Relaxed point defects in Sn6SiO8 (F-43m)

Each is one defect in a periodic cell, named by the atoms that it adds and removes. Nearby atoms may have rearranged, and its site needn't be the most stable one. Unless it was free, the lattice is the bulk crystal's, which may come from another functional.

One interstitial F atom (FO32Si4Sn24, charge +3), loosely relaxed in r2SCAN:
61
Lattice="0 0 -10.3578 10.3578 0 0 0 -10.3578 0" pbc="T T T"
Sn 2.379 -0.106 -10.346
Sn 7.607 -5.212 -10.232
Sn 10.03 -2.487 -10.167
O 9.204 -9.208 -9.417
O 6.129 -6.319 -9.279
O 4.059 -4.071 -9.328
O 0.895 -1.086 -9.244
O 3.511 -6.94 -8.84
O 1.521 -8.765 -8.728
O 6.801 -3.803 -8.553
O 8.719 -1.886 -8.573
Sn 10.236 -10.199 -7.918
Si 2.618 -7.902 -7.852
Sn 5.057 -5.186 -7.91
Sn 0.44 -5.393 -7.722
Sn 5.217 -0.014 -7.728
Si 7.752 -2.818 -7.641
O 3.57 -8.916 -6.966
O 1.811 -6.918 -6.796
O 8.689 -3.79 -6.653
O 6.844 -1.841 -6.691
O 9.587 -6.52 -6.371
O 6.207 -9.272 -6.256
O 4.215 -1.226 -6.331
O 1.134 -4.154 -6.195
F 6.63 -5.687 -5.628
Sn 10.306 -2.648 -5.362
Sn 5.387 -2.548 -5.256
Sn 2.685 -0.245 -5.331
Sn 5.008 -7.921 -5.222
Sn 8.479 -5.365 -5.24
Sn 7.633 -10.192 -5.058
Sn 0.471 -7.775 -5.131
Sn 2.639 -4.964 -4.968
O 3.966 -9.396 -4.206
O 1.158 -6.145 -4.064
O 6.248 -1.069 -4.086
O 9.313 -4.029 -4.048
O 6.754 -8.604 -3.691
O 8.696 -6.746 -3.717
O 3.531 -1.636 -3.586
O 1.654 -3.538 -3.46
Si 7.71 -7.652 -2.74
Sn 4.977 -0.11 -2.724
Sn 0.133 -5.057 -2.588
Si 2.584 -2.515 -2.568
Sn 5.359 -5.165 -2.532
Sn 0.036 -0.179 -2.517
O 6.79 -6.647 -1.828
O 8.634 -8.588 -1.74
O 1.605 -1.538 -1.69
O 3.557 -3.376 -1.559
O 4.092 -6.134 -1.197
O 1.028 -9.327 -1.141
O 9.17 -1.043 -1.055
O 6.285 -4.076 -1.028
Sn 7.736 -10.077 -0.273
Sn 10.345 -7.834 -0.154
Sn 2.66 -4.997 -0.202
Sn 5.142 -2.626 -0.05
Sn 4.96 -7.657 -0.04

One interstitial F atom (FO32Si4Sn24, charge +2, atomic moments summing to 0.8 μB), loosely relaxed in r2SCAN:
61
Lattice="0 0 -10.3578 10.3578 0 0 0 -10.3578 0" pbc="T T T"
Sn 2.566 -10.255 -10.319
Sn 5.144 -2.652 -10.065
Sn 7.607 -5.028 -10.026
O 9.112 -9.086 -9.579
O 3.982 -4.195 -9.263
O 1.135 -1.125 -9.29
O 6.1 -6.245 -9.23
O 3.319 -6.93 -8.697
O 6.877 -3.296 -8.716
O 1.482 -8.901 -8.631
O 8.808 -1.389 -8.631
Sn 10.217 -10.242 -8.438
Sn 4.748 -5.501 -7.825
Si 2.451 -7.905 -7.708
Sn 0.217 -5.429 -7.668
Si 7.839 -2.396 -7.739
Sn 5.305 -10.159 -7.646
O 8.784 -3.422 -6.87
O 3.471 -8.83 -6.81
O 1.501 -7.014 -6.705
O 6.905 -1.481 -6.736
F 9.787 -9.761 -6.631
O 4.199 -1.05 -6.357
O 9.305 -6.289 -6.246
O 1.117 -4.19 -6.241
O 6.257 -9.162 -6.093
Sn 7.83 -5.114 -5.374
Sn 10.308 -2.662 -5.446
Sn 5.362 -2.474 -5.386
Sn 2.671 -0.052 -5.37
Sn 5.09 -7.828 -4.969
Sn 10.305 -7.624 -4.993
Sn 7.617 -10.192 -4.9
Sn 2.471 -5.079 -4.914
O 9.191 -3.963 -4.269
O 3.961 -9.36 -4.11
O 6.178 -1.073 -4.054
O 0.974 -6.163 -3.945
O 8.598 -6.624 -3.59
O 3.452 -1.648 -3.583
O 6.706 -8.572 -3.541
O 1.576 -3.542 -3.547
Sn 10.134 -4.952 -2.711
Sn 4.854 -0.227 -2.676
Si 7.689 -7.611 -2.646
Si 2.566 -2.625 -2.612
Sn 0.247 -0.188 -2.629
Sn 5.324 -4.943 -2.449
O 8.694 -8.627 -1.806
O 3.539 -3.557 -1.68
O 6.804 -6.72 -1.599
O 1.624 -1.702 -1.614
O 4.157 -6.182 -1.191
O 9.375 -1.047 -1.151
O 1.083 -9.329 -1.126
O 6.265 -3.973 -0.875
Sn 7.793 -10.256 -0.453
Sn 10.248 -7.751 -0.452
Sn 5.285 -7.624 -0.22
Sn 2.655 -5.114 -0.244
Sn 0.045 -2.553 -0.103

Co in place of one Si atom (CoO32Si3Sn24, charge -1, atomic moments summing to 3.8 μB), loosely relaxed in r2SCAN:
60
Lattice="0 0 -10.3578 10.3578 0 0 0 -10.3578 0" pbc="T T T"
Sn 4.879 -2.724 -10.332
Sn 7.818 -0.39 -10.33
Sn 2.397 -10.062 -10.217
Sn 10.072 -7.869 -10.188
Sn 7.688 -4.864 -10.109
O 3.928 -4.281 -9.351
O 9.048 -9.44 -9.288
O 6.311 -6.206 -9.309
O 1.091 -1.051 -9.283
O 3.664 -6.933 -9.03
O 1.273 -8.753 -8.726
O 6.743 -3.507 -8.65
O 8.691 -1.679 -8.725
Sn 4.915 -5.473 -7.942
Sn 10.266 -0.057 -7.875
Co 2.561 -7.795 -7.76
Si 7.76 -2.6 -7.732
Sn 5.176 -10.263 -7.63
Sn 0.303 -5.031 -7.616
O 8.722 -3.57 -6.827
O 6.863 -1.615 -6.776
O 3.609 -8.926 -6.693
O 1.771 -6.497 -6.631
O 9.457 -6.223 -6.373
O 4.215 -1.191 -6.289
O 6.254 -9.209 -6.204
O 1.105 -3.89 -6.086
Sn 7.895 -5.245 -5.417
Sn 0.309 -7.574 -5.337
Sn 5.471 -2.53 -5.31
Sn 2.706 -0.158 -5.274
Sn 4.999 -7.904 -5.119
Sn 7.685 -10.143 -5.022
Sn 2.518 -4.968 -4.96
Sn 10.256 -2.616 -4.961
O 4.028 -9.413 -4.056
O 9.17 -4.187 -4.119
O 6.296 -1.043 -4.083
O 1.08 -6.166 -4.011
O 6.773 -8.65 -3.616
O 8.747 -6.84 -3.637
O 1.538 -3.398 -3.459
O 3.59 -1.666 -3.522
Si 7.768 -7.747 -2.677
Sn 10.09 -5.355 -2.651
Sn 5.024 -0.212 -2.66
Si 2.621 -2.568 -2.552
Sn 10.263 -10.125 -2.51
Sn 5.399 -5.092 -2.546
O 8.684 -8.743 -1.746
O 6.898 -6.75 -1.718
O 3.564 -3.603 -1.684
O 1.816 -1.579 -1.52
O 4.301 -6.317 -1.267
O 9.405 -1.102 -1.133
O 0.942 -9.122 -1.013
O 6.222 -3.991 -0.966
Sn 5.458 -7.691 -0.163
Sn 2.711 -5.531 -0.191
Sn 0.315 -2.499 -0.204

Co in place of one Si atom (CoO32Si3Sn24, charge +1, atomic moments summing to 3.8 μB), loosely relaxed in r2SCAN:
60
Lattice="0 0 -10.3578 10.3578 0 0 0 -10.3578 0" pbc="T T T"
Sn 2.425 -10.193 -10.315
Sn 2.755 -5.349 -10.289
Sn 7.765 -4.955 -10.254
Sn 7.799 -0.203 -10.245
O 9.161 -9.288 -9.33
O 6.389 -6.221 -9.327
O 4.115 -4.108 -9.285
O 1.089 -1.035 -9.244
O 1.451 -8.759 -8.858
O 3.704 -6.692 -8.808
O 6.931 -3.578 -8.757
O 8.643 -1.513 -8.664
Sn 0.001 -10.23 -7.896
Sn 5.161 -5.293 -7.918
Si 7.782 -2.583 -7.763
Co 2.579 -7.767 -7.744
Sn 5.075 -10.354 -7.647
Sn 0.029 -5.183 -7.63
O 8.804 -3.474 -6.829
O 6.738 -1.757 -6.796
O 3.623 -8.915 -6.7
O 1.557 -6.63 -6.637
O 6.272 -9.342 -6.268
O 9.244 -6.221 -6.224
O 1.077 -4.014 -6.241
O 4.105 -1.197 -6.236
Sn 5.33 -2.599 -5.298
Sn 10.233 -2.602 -5.289
Sn 5.116 -7.963 -5.195
Sn 2.477 -5.168 -5.222
Sn 2.692 -0.083 -5.174
Sn 7.674 -10.319 -5.087
Sn 0.052 -7.586 -5.127
Sn 7.855 -5.238 -5.045
O 9.29 -4.053 -4.101
O 6.257 -1.141 -4.101
O 4.086 -9.356 -4.046
O 1.098 -6.164 -4.006
O 6.832 -8.781 -3.66
O 8.634 -6.788 -3.65
O 3.489 -1.57 -3.465
O 1.638 -3.532 -3.442
Si 7.74 -7.792 -2.697
Sn 5.094 -0.174 -2.659
Sn 0.128 -4.949 -2.631
Sn 10.197 -10.303 -2.521
Sn 5.255 -5.174 -2.518
Si 2.601 -2.576 -2.515
O 8.738 -8.723 -1.784
O 6.745 -6.888 -1.754
O 3.63 -3.524 -1.638
O 1.674 -1.676 -1.496
O 0.993 -9.267 -1.143
O 4.183 -6.277 -1.134
O 6.277 -4.069 -1.074
O 9.288 -1.109 -1.045
Sn 10.227 -7.852 -0.06
Sn 5.378 -7.664 -0.1
Sn 5.056 -2.676 -0.09
Sn 0.177 -2.492 -0.051

Co in place of one Si atom (CoO32Si3Sn24, charge +3, atomic moments summing to 3.8 μB), loosely relaxed in r2SCAN:
60
Lattice="0 0 -10.3578 10.3578 0 0 0 -10.3578 0" pbc="T T T"
Sn 0.023 -7.903 -10.268
Sn 5.236 -7.608 -10.349
Sn 2.458 -10.227 -10.241
Sn 7.723 -4.971 -10.217
O 9.223 -9.317 -9.259
O 6.353 -6.204 -9.274
O 4.102 -4.052 -9.342
O 1.099 -1.126 -9.301
O 1.555 -8.847 -8.877
O 6.895 -3.475 -8.867
O 3.714 -6.68 -8.827
O 8.714 -1.526 -8.604
Sn 5.05 -5.251 -7.93
Sn 10.279 -0.119 -7.895
Co 2.606 -7.76 -7.751
Si 7.732 -2.554 -7.781
Sn 0.082 -5.183 -7.63
Sn 5.183 -0.061 -7.609
O 6.658 -1.702 -6.861
O 8.622 -3.544 -6.802
O 3.66 -8.869 -6.667
O 1.475 -6.673 -6.694
O 6.328 -9.337 -6.263
O 9.214 -6.19 -6.272
O 1.069 -4.037 -6.217
O 4.075 -1.131 -6.214
Sn 0.014 -7.603 -5.259
Sn 7.817 -4.974 -5.343
Sn 2.733 -10.277 -5.187
Sn 5.196 -7.917 -5.223
Sn 5.246 -2.523 -5.204
Sn 2.443 -5.155 -5.095
Sn 7.711 -10.289 -5.042
Sn 0.088 -2.66 -5.017
O 9.253 -4.113 -4.083
O 6.285 -1.095 -4.058
O 4.152 -9.281 -4.027
O 1.026 -6.248 -4.013
O 6.916 -8.775 -3.637
O 1.728 -3.484 -3.649
O 8.783 -6.856 -3.421
O 3.585 -1.538 -3.42
Si 7.768 -7.84 -2.578
Sn 10.112 -5.356 -2.641
Sn 5.376 -5.318 -2.554
Si 2.587 -2.556 -2.59
Sn 5.106 -0.116 -2.649
Sn 10.353 -10.351 -2.505
O 6.724 -6.914 -1.704
O 1.52 -1.65 -1.707
O 8.642 -8.825 -1.586
O 3.488 -3.509 -1.592
O 4.161 -6.248 -1.154
O 1.07 -9.28 -1.112
O 6.295 -4.109 -1.115
O 9.261 -1.081 -1.104
Sn 0.115 -2.514 -0.157
Sn 2.738 -5.16 -0.112
Sn 5.142 -2.679 -0.124
Sn 7.848 -10.346 -0.046

Co in place of one Si atom (CoO32Si3Sn24, charge -3, atomic moments summing to 2.1 μB), loosely relaxed in r2SCAN:
60
Lattice="0 0 -10.3578 10.3578 0 0 0 -10.3578 0" pbc="T T T"
Sn 7.656 -5.327 -10.347
Sn 2.544 -0.274 -10.217
Sn 0.567 -7.92 -10.08
Sn 2.68 -4.904 -10.063
Sn 4.703 -7.579 -9.895
O 9.448 -9.191 -9.279
O 4.29 -3.78 -9.275
O 0.975 -1.339 -9.314
O 6.2 -6.278 -9.203
O 1.785 -9.171 -8.791
O 7.089 -3.722 -8.721
O 8.732 -1.643 -8.708
O 3.546 -6.32 -8.608
Sn 0.079 -0.078 -7.886
Sn 5.273 -4.953 -7.839
Sn 10.09 -5.204 -7.676
Si 7.839 -2.627 -7.741
Sn 5.365 -0.162 -7.679
Co 2.441 -7.641 -7.366
O 0.676 -7.068 -7.142
O 6.75 -1.754 -6.881
O 4.078 -8.603 -6.828
O 8.79 -3.386 -6.634
O 6.583 -9.475 -6.3
O 1.166 -4.376 -6.334
O 8.839 -6.066 -6.198
O 4.055 -0.946 -6.209
Sn 2.835 -9.756 -5.464
Sn 5.577 -7.838 -5.472
Sn 2.551 -5.745 -5.489
Sn 9.908 -7.687 -5.4
Sn 0.425 -2.802 -5.165
Sn 7.758 -0.312 -5.068
Sn 7.816 -4.793 -4.94
Sn 4.773 -2.441 -4.936
O 0.962 -6.499 -4.327
O 4.306 -8.993 -4.181
O 9.539 -4.053 -4.033
O 6.11 -1.093 -4.042
O 7.038 -8.874 -3.581
O 8.576 -6.618 -3.494
O 1.78 -3.645 -3.504
O 3.441 -1.513 -3.468
Sn 0.222 -5.342 -2.754
Sn 5.23 -10.104 -2.701
Si 7.748 -7.727 -2.617
Si 2.551 -2.552 -2.554
Sn 5.108 -5.503 -2.45
Sn 0.178 -0.007 -2.493
O 6.567 -6.984 -1.75
O 1.44 -1.685 -1.716
O 8.769 -8.504 -1.594
O 3.557 -3.337 -1.524
O 1.301 -9.385 -1.058
O 6.231 -4.288 -1.141
O 9.217 -0.86 -1.09
O 3.898 -6.18 -0.902
Sn 5.263 -2.609 -0.339
Sn 7.917 -9.871 -0.145
Sn 9.976 -2.501 -0.017

Co in place of one Si atom (CoO32Si3Sn24, charge -2, atomic moments summing to 2.9 μB), loosely relaxed in r2SCAN:
60
Lattice="0 0 -10.3578 10.3578 0 0 0 -10.3578 0" pbc="T T T"
Sn 2.377 -10.035 -10.078
Sn 10.06 -7.903 -10.098
Sn 7.685 -4.859 -10.075
O 3.904 -4.269 -9.374
O 8.987 -9.483 -9.276
O 6.323 -6.226 -9.304
O 1.058 -1.09 -9.269
O 3.717 -6.92 -9.133
O 8.617 -1.76 -8.835
O 1.179 -8.823 -8.645
O 6.68 -3.567 -8.577
Sn 4.907 -5.449 -7.97
Sn 10.197 -0.113 -7.859
Co 2.585 -7.766 -7.766
Si 7.735 -2.615 -7.747
Sn 5.263 -10.212 -7.647
Sn 0.325 -4.969 -7.624
O 8.726 -3.554 -6.83
O 6.905 -1.602 -6.757
O 3.71 -8.93 -6.67
O 1.751 -6.402 -6.624
O 9.449 -6.198 -6.421
O 4.248 -1.168 -6.334
O 6.312 -9.208 -6.135
O 1.117 -3.846 -6.062
Sn 7.892 -5.213 -5.476
Sn 0.295 -7.566 -5.4
Sn 2.722 -0.11 -5.364
Sn 5.442 -2.533 -5.329
Sn 5.005 -7.906 -5.103
Sn 2.52 -5.014 -4.998
Sn 7.698 -10.18 -4.939
Sn 10.276 -2.615 -4.898
O 4.009 -9.42 -4.053
O 9.163 -4.214 -4.128
O 6.266 -1.077 -4.071
O 1.077 -6.198 -4.021
O 8.767 -6.913 -3.679
O 3.561 -1.695 -3.578
O 6.76 -8.698 -3.512
O 1.487 -3.414 -3.414
Si 7.793 -7.755 -2.651
Sn 10.077 -5.399 -2.666
Sn 5.498 -5.104 -2.555
Si 2.594 -2.553 -2.565
Sn 4.984 -0.236 -2.648
Sn 10.351 -10.073 -2.473
O 8.717 -8.725 -1.698
O 6.961 -6.684 -1.729
O 3.544 -3.558 -1.671
O 1.802 -1.521 -1.558
O 4.326 -6.307 -1.33
O 9.426 -1.088 -1.172
O 0.979 -9.09 -0.943
O 6.23 -3.978 -0.943
Sn 2.73 -5.541 -0.236
Sn 0.319 -2.495 -0.246
Sn 5.402 -7.69 -0.144
Sn 7.794 -0.386 -0.056
Sn 4.837 -2.711 -0.004

Co in place of one Si atom (CoO32Si3Sn24, atomic moments summing to 4.6 μB), loosely relaxed in r2SCAN:
60
Lattice="0 0 -10.3578 10.3578 0 0 0 -10.3578 0" pbc="T T T"
Sn 2.412 -10.21 -10.301
Sn 7.806 -0.244 -10.252
Sn 10.239 -7.899 -10.229
Sn 7.72 -4.958 -10.202
O 4.045 -4.126 -9.355
O 9.155 -9.382 -9.256
O 6.334 -6.216 -9.295
O 1.07 -1.123 -9.32
O 3.686 -6.751 -8.903
O 1.431 -8.838 -8.805
O 6.817 -3.563 -8.74
O 8.633 -1.605 -8.676
Sn 5.054 -5.274 -7.94
Sn 10.338 -0.079 -7.881
Co 2.588 -7.773 -7.763
Si 7.725 -2.611 -7.75
Sn 0.12 -5.064 -7.636
Sn 5.127 -0.006 -7.622
O 8.702 -3.534 -6.806
O 6.707 -1.734 -6.794
O 3.66 -8.874 -6.679
O 1.562 -6.616 -6.682
O 6.31 -9.318 -6.264
O 9.288 -6.176 -6.306
O 1.104 -3.974 -6.161
O 4.102 -1.145 -6.202
Sn 0.092 -7.586 -5.318
Sn 7.868 -5.065 -5.297
Sn 2.732 -10.326 -5.166
Sn 5.185 -7.913 -5.202
Sn 5.308 -2.536 -5.24
Sn 7.712 -10.283 -5.073
Sn 2.479 -5.134 -5.087
Sn 0.075 -2.614 -4.981
O 9.27 -4.098 -4.083
O 6.283 -1.089 -4.081
O 4.147 -9.285 -4.034
O 1.045 -6.235 -4.04
O 6.905 -8.708 -3.677
O 1.673 -3.441 -3.572
O 8.739 -6.769 -3.547
O 3.568 -1.529 -3.442
Si 7.783 -7.764 -2.648
Sn 10.164 -5.324 -2.639
Si 2.617 -2.553 -2.567
Sn 5.11 -0.127 -2.638
Sn 10.191 -10.199 -2.501
Sn 5.344 -5.228 -2.542
O 8.711 -8.726 -1.693
O 6.786 -6.851 -1.72
O 3.576 -3.546 -1.672
O 1.661 -1.651 -1.578
O 4.209 -6.298 -1.179
O 0.977 -9.227 -1.08
O 6.267 -4.075 -1.068
O 9.293 -1.098 -1.089
Sn 0.188 -2.536 -0.209
Sn 5.33 -7.666 -0.054
Sn 2.726 -5.363 -0.07
Sn 5.02 -2.692 -0.114

Co in place of one Si atom (CoO32Si3Sn24, charge +2, atomic moments summing to 4.6 μB), loosely relaxed in r2SCAN:
60
Lattice="0 0 -10.3578 10.3578 0 0 0 -10.3578 0" pbc="T T T"
Sn 7.826 -10.321 -10.338
Sn 2.412 -10.219 -10.292
Sn 2.781 -5.16 -10.339
Sn 7.784 -5.001 -10.259
O 9.212 -9.187 -9.317
O 6.393 -6.24 -9.312
O 4.196 -4.06 -9.255
O 1.06 -1.044 -9.247
O 1.507 -8.769 -8.882
O 3.765 -6.702 -8.797
O 7.001 -3.512 -8.845
O 8.656 -1.4 -8.663
Sn 10.306 -10.251 -7.908
Sn 5.168 -5.308 -7.897
Si 7.809 -2.522 -7.806
Co 2.62 -7.769 -7.734
Sn 0.024 -5.169 -7.617
Sn 5.114 -0.06 -7.612
O 8.829 -3.41 -6.864
O 6.716 -1.75 -6.84
O 3.629 -8.965 -6.685
O 1.577 -6.652 -6.623
O 6.282 -9.361 -6.258
O 9.255 -6.228 -6.21
O 1.07 -4.009 -6.223
O 4.108 -1.238 -6.224
Sn 5.367 -2.621 -5.296
Sn 10.208 -2.613 -5.296
Sn 5.1 -7.997 -5.192
Sn 0.094 -7.582 -5.162
Sn 2.473 -5.138 -5.189
Sn 2.706 -0.116 -5.172
Sn 7.675 -10.304 -5.047
Sn 7.86 -5.288 -5.01
O 9.288 -4.062 -4.105
O 6.273 -1.156 -4.08
O 4.082 -9.394 -4.03
O 1.106 -6.187 -4.005
O 6.84 -8.818 -3.641
O 8.639 -6.824 -3.617
O 1.674 -3.569 -3.422
O 3.499 -1.587 -3.407
Si 7.729 -7.816 -2.667
Sn 5.074 -0.216 -2.66
Sn 0.126 -4.969 -2.633
Sn 10.26 -10.293 -2.513
Sn 5.323 -5.264 -2.523
Si 2.567 -2.569 -2.47
O 6.693 -6.913 -1.761
O 8.694 -8.74 -1.709
O 1.553 -1.64 -1.555
O 3.55 -3.454 -1.482
O 1.038 -9.251 -1.144
O 4.154 -6.24 -1.116
O 6.307 -4.098 -1.095
O 9.237 -1.032 -1.072
Sn 5.188 -2.68 -0.065
Sn 0.057 -2.445 -0.054
Sn 0.014 -7.802 -0.015
Sn 5.258 -7.622 -0.018

One Si vacancy (O32Si3Sn24, net moment 1.1 μB), relaxed in r2SCAN:
59
Lattice="0 0 -10.3578 10.3578 0 0 0 -10.3578 0" pbc="T T T"
Sn 2.434 -10.26 -10.26
Sn 0.098 -7.923 -10.26
Sn 5.081 -7.613 -10.26
Sn 2.744 -5.277 -10.26
O 9.175 -9.263 -9.263
O 6.361 -6.274 -9.263
O 4.084 -3.996 -9.263
O 1.095 -1.182 -9.263
O 1.418 -8.939 -8.939
O 3.76 -6.597 -8.939
O 6.827 -3.531 -8.751
O 8.71 -1.648 -8.751
Sn 0.098 -10.26 -7.923
Sn 5.081 -5.277 -7.923
Si 7.768 -2.589 -7.768
Sn 5.081 -10.26 -7.613
Sn 0.098 -5.277 -7.613
O 8.71 -3.531 -6.786
O 6.827 -1.648 -6.786
O 3.76 -8.939 -6.597
O 1.418 -6.597 -6.597
O 6.361 -9.263 -6.274
O 9.175 -6.274 -6.274
O 1.095 -3.996 -6.274
O 4.084 -1.182 -6.274
Sn 2.744 -10.26 -5.277
Sn 5.081 -7.923 -5.277
Sn 0.098 -7.613 -5.277
Sn 2.434 -5.277 -5.277
Sn 7.841 -5.173 -5.173
Sn 10.352 -2.662 -5.173
Sn 5.185 -2.517 -5.173
Sn 7.696 -0.006 -5.173
O 9.29 -4.111 -4.111
O 6.246 -1.067 -4.111
O 4.084 -9.263 -3.996
O 1.095 -6.274 -3.996
O 6.827 -8.751 -3.531
O 8.71 -6.786 -3.531
O 1.607 -3.531 -3.531
O 3.572 -1.648 -3.531
Sn 10.352 -5.173 -2.662
Sn 5.185 -0.006 -2.662
Si 7.768 -7.768 -2.589
Si 2.589 -2.589 -2.589
Sn 5.185 -5.173 -2.517
Sn 10.352 -0.006 -2.517
O 8.71 -8.751 -1.648
O 6.827 -6.786 -1.648
O 3.572 -3.531 -1.648
O 1.607 -1.648 -1.648
O 1.095 -9.263 -1.182
O 4.084 -6.274 -1.182
O 6.246 -4.111 -1.067
O 9.29 -1.067 -1.067
Sn 7.696 -5.173 -0.006
Sn 5.185 -2.662 -0.006
Sn 10.352 -2.517 -0.006
Sn 7.841 -0.006 -0.006
